Relaxed structures from a DFT study of interstitial C at the coincidence interface of Al3Sc(111) with O-terminated α-quartz SiO2(0001)

They can include metastable forms and reference structures, such as a clean host or a free molecule. Learned potentials proposed many of the starting structures, and made any amorphous part.

A slab (Al60O48Sc20Si20, net moment 0.2 μB), relaxed in r2SCAN with the first 24 atoms held:
148
Lattice="8.6688 5.0049 0 -8.6688 5.0049 0 0 0 38.53" pbc="T T F"
Si -1.861 3.516 15.063
Si -6.321 6.066 15.087
Si 2.376 6.011 15.206
Si -1.43 8.113 15.268
O 2.099 2.583 15.479
O -2.145 4.993 15.578
O 1.904 7.372 15.944
O 7.324 4.431 16.205
O -1.459 2.54 16.318
O -6.461 5.19 16.513
O -0.917 7.055 16.489
O 2.559 5.065 16.567
Al 2.22 3.282 17.142
Al -2.137 5.674 17.226
Al 2.312 8.431 17.369
Sc 6.624 5.895 17.591
Al -0.446 3.307 17.721
Sc 0.767 5.935 17.681
Al -0.732 8.459 17.805
Al 0.95 0.931 17.948
Al -3.807 3.241 17.94
Al 5.022 3.236 17.925
Al 3.835 5.717 17.895
Sc -4.898 5.806 17.953
O -3.686 7.18 6.529
O 0.916 8.591 6.849
O 3.532 7.166 6.965
O 1.029 5.537 7.111
Al 1.814 7.095 7.229
O 5.797 5.809 7.284
O 3.107 3.491 7.642
O 1.749 3.003 7.809
Si 4.681 6.793 7.99
Si -4.409 7.328 7.966
Si 0.888 4.402 8.205
Si 0.615 8.842 8.416
O -0.576 3.789 8.543
O -3.076 2.982 8.642
O -5.09 5.996 8.563
O -0.943 8.644 8.79
O 1.536 7.619 8.971
O -7.571 5.237 9.127
O -3.43 7.881 9.117
O 3.996 6.044 9.27
Si -1.795 3.394 9.519
O 1.487 4.922 9.626
Si -6.124 5.61 9.73
Si -2.092 8.37 9.846
Si 2.832 5.559 10.236
O -5.505 4.332 10.547
O -2.169 4.667 10.475
O -1.395 2.183 10.555
O 6.295 4.707 10.689
O 2.417 1.832 10.8
O -1.672 7.236 10.946
O 3.461 4.326 11.098
O 2.484 6.707 11.332
Si 6.708 6.011 11.496
Si -1.742 5.762 11.566
Si 2.53 8.29 11.586
Si 2.822 3.038 11.778
O 1.058 8.839 11.998
O -0.308 5.4 12.24
O 5.389 6.532 12.297
O -0.863 0.573 12.63
O 1.5 3.465 12.615
O -2.818 5.751 12.816
O 3.939 2.565 12.855
O -5.189 3.331 12.936
Si 0.259 9.572 13.166
Si 0.43 4.433 13.282
Si 4.504 7.204 13.437
Si -3.757 6.669 13.736
O -0.665 3.48 14.002
O -7.384 5.436 14.086
O -0.398 8.369 14.076
O 3.693 6.064 14.319
O -3.218 2.868 14.542
O 1.112 5.372 14.453
O -4.754 5.818 14.726
O -2.862 7.656 14.722
Sc -2.072 4.224 19.997
Al 2.328 6.653 20.024
Al -0.653 1.692 20.106
Al 0.84 4.217 20.106
Al 6.561 4.191 20.082
Al -0.627 6.666 20.107
Sc 0.822 9.113 20.051
Al 2.264 1.637 20.181
Al -4.957 4.171 20.242
Al -3.535 6.698 20.228
Al 5.187 6.651 20.176
Sc 3.679 4.128 20.253
Al -2.072 2.509 22.468
Sc 0.817 2.507 22.487
Al 3.709 2.479 22.539
Al -6.423 4.99 22.503
Al -3.511 4.984 22.508
Al -0.639 5.006 22.462
Al 2.235 5.011 22.502
Al 5.155 5.009 22.532
Al 8.042 5.011 22.478
Sc -2.067 7.522 22.493
Al 0.809 7.502 22.476
Sc 3.692 7.483 22.514
Al 0.805 0.838 24.846
Al -3.522 3.342 24.858
Al -0.638 3.341 24.856
Al 2.244 3.337 24.871
Al 5.153 3.335 24.87
Sc -4.974 5.835 24.869
Al -2.076 5.849 24.864
Sc 0.808 5.846 24.856
Al 3.701 5.844 24.877
Sc 6.593 5.845 24.857
Al -0.633 8.345 24.855
Al 2.246 8.343 24.86
Al -0.647 1.675 27.24
Al 2.247 1.675 27.231
Al -4.972 4.189 27.228
Sc -2.084 4.172 27.2
Sc 3.687 4.179 27.208
Al 6.588 4.168 27.224
Al -3.52 6.681 27.225
Al 2.237 6.677 27.246
Al 5.152 6.672 27.241
Sc 0.805 9.183 27.21
Al 0.79 4.191 27.251
Al -0.642 6.673 27.255
Al 3.689 2.488 29.549
Al -2.061 2.544 29.642
Sc 0.799 2.48 29.593
Al -6.441 4.97 29.602
Al -3.486 5.026 29.584
Al 5.052 5.016 29.605
Al 8.033 4.993 29.608
Sc 3.723 7.549 29.572
Sc -2.131 7.56 29.642
Al -0.636 5.035 29.685
Al 2.158 5.035 29.667
Al 0.781 7.478 29.697
Al 2.579 3.392 31.857
Sc 6.526 5.704 31.901
Sc -4.927 5.826 31.853
Al 3.509 5.888 31.913
Al 2.157 8.342 31.909
Al -0.534 8.363 31.944
Al 0.856 0.704 31.982

A slab (Al60O48Sc20Si20, net moment 2.2 μB), relaxed in r2SCAN with the first 24 atoms held:
148
Lattice="8.6688 5.0049 0 -8.6688 5.0049 0 0 0 38.53" pbc="T T F"
Si -1.861 3.516 15.063
Si -6.321 6.066 15.087
Si 2.376 6.011 15.206
Si -1.43 8.113 15.268
O 2.099 2.583 15.479
O -2.145 4.993 15.578
O 1.904 7.372 15.944
O 7.324 4.431 16.205
O -1.459 2.54 16.318
O -6.461 5.19 16.513
O -0.917 7.055 16.489
O 2.559 5.065 16.567
Al 2.22 3.282 17.142
Al -2.137 5.674 17.226
Al 2.312 8.431 17.369
Sc 6.624 5.895 17.591
Al -0.446 3.307 17.721
Sc 0.767 5.935 17.681
Al -0.732 8.459 17.805
Al 0.95 0.931 17.948
Al -3.807 3.241 17.94
Al 5.022 3.236 17.925
Al 3.835 5.717 17.895
Sc -4.898 5.806 17.953
O -3.686 7.18 6.529
O 0.916 8.591 6.849
O 3.532 7.166 6.965
O 1.029 5.537 7.111
Al 1.814 7.095 7.229
O 5.797 5.809 7.284
O 3.107 3.491 7.642
O 1.749 3.003 7.809
Si 4.681 6.793 7.99
Si -4.409 7.328 7.966
Si 0.888 4.402 8.205
Si 0.615 8.842 8.416
O -0.576 3.789 8.543
O -3.076 2.982 8.642
O -5.09 5.996 8.563
O -0.943 8.644 8.79
O 1.536 7.619 8.971
O -7.571 5.237 9.127
O -3.43 7.881 9.117
O 3.996 6.044 9.27
Si -1.795 3.394 9.519
O 1.487 4.922 9.626
Si -6.124 5.61 9.73
Si -2.092 8.37 9.846
Si 2.832 5.559 10.236
O -5.505 4.332 10.547
O -2.169 4.667 10.475
O -1.395 2.183 10.555
O 6.295 4.707 10.689
O 2.417 1.832 10.8
O -1.672 7.236 10.946
O 3.461 4.326 11.098
O 2.484 6.707 11.332
Si 6.708 6.011 11.496
Si -1.742 5.762 11.566
Si 2.53 8.29 11.586
Si 2.822 3.038 11.778
O 1.058 8.839 11.998
O -0.308 5.4 12.24
O 5.389 6.532 12.297
O -0.863 0.573 12.63
O 1.5 3.465 12.615
O -2.818 5.751 12.816
O 3.939 2.565 12.855
O -5.189 3.331 12.936
Si 0.259 9.572 13.166
Si 0.43 4.433 13.282
Si 4.504 7.204 13.437
Si -3.757 6.669 13.736
O -0.665 3.48 14.002
O -7.384 5.436 14.086
O -0.398 8.369 14.076
O 3.693 6.064 14.319
O -3.218 2.868 14.542
O 1.112 5.372 14.453
O -4.754 5.818 14.726
O -2.862 7.656 14.722
Sc -2.072 4.224 19.997
Al 2.328 6.653 20.024
Al -0.653 1.692 20.106
Al 0.84 4.217 20.106
Al 6.561 4.191 20.082
Al -0.627 6.666 20.107
Sc 0.822 9.113 20.051
Al 2.264 1.637 20.181
Al -4.957 4.171 20.242
Al -3.535 6.698 20.228
Al 5.187 6.651 20.176
Sc 3.679 4.128 20.253
Al -2.072 2.509 22.468
Sc 0.817 2.507 22.487
Al 3.709 2.479 22.539
Al -6.423 4.99 22.503
Al -3.511 4.984 22.508
Al -0.639 5.006 22.462
Al 2.235 5.011 22.502
Al 5.155 5.009 22.532
Al 8.042 5.011 22.478
Sc -2.067 7.522 22.493
Al 0.809 7.502 22.476
Sc 3.692 7.483 22.514
Al 0.805 0.838 24.846
Al -3.522 3.342 24.858
Al -0.638 3.341 24.856
Al 2.244 3.337 24.871
Al 5.153 3.335 24.87
Sc -4.974 5.835 24.869
Al -2.076 5.849 24.864
Sc 0.808 5.846 24.856
Al 3.701 5.844 24.877
Sc 6.593 5.845 24.857
Al -0.633 8.345 24.855
Al 2.246 8.343 24.86
Al -0.647 1.675 27.24
Al 2.247 1.675 27.231
Al -4.972 4.189 27.228
Sc -2.084 4.172 27.2
Sc 3.687 4.179 27.208
Al 6.588 4.168 27.224
Al -3.52 6.681 27.225
Al 2.237 6.677 27.246
Al 5.152 6.672 27.241
Sc 0.805 9.183 27.21
Al 0.79 4.191 27.251
Al -0.642 6.673 27.255
Al 3.689 2.488 29.549
Al -2.061 2.544 29.642
Sc 0.799 2.48 29.593
Al -6.441 4.97 29.602
Al -3.486 5.026 29.584
Al 5.052 5.016 29.605
Al 8.033 4.993 29.608
Sc 3.723 7.549 29.572
Sc -2.131 7.56 29.642
Al -0.636 5.035 29.685
Al 2.158 5.035 29.667
Al 0.781 7.478 29.697
Al 2.579 3.392 31.857
Sc 6.526 5.704 31.901
Sc -4.927 5.826 31.853
Al 3.509 5.888 31.913
Al 2.157 8.342 31.909
Al -0.534 8.363 31.944
Al 0.856 0.704 31.982
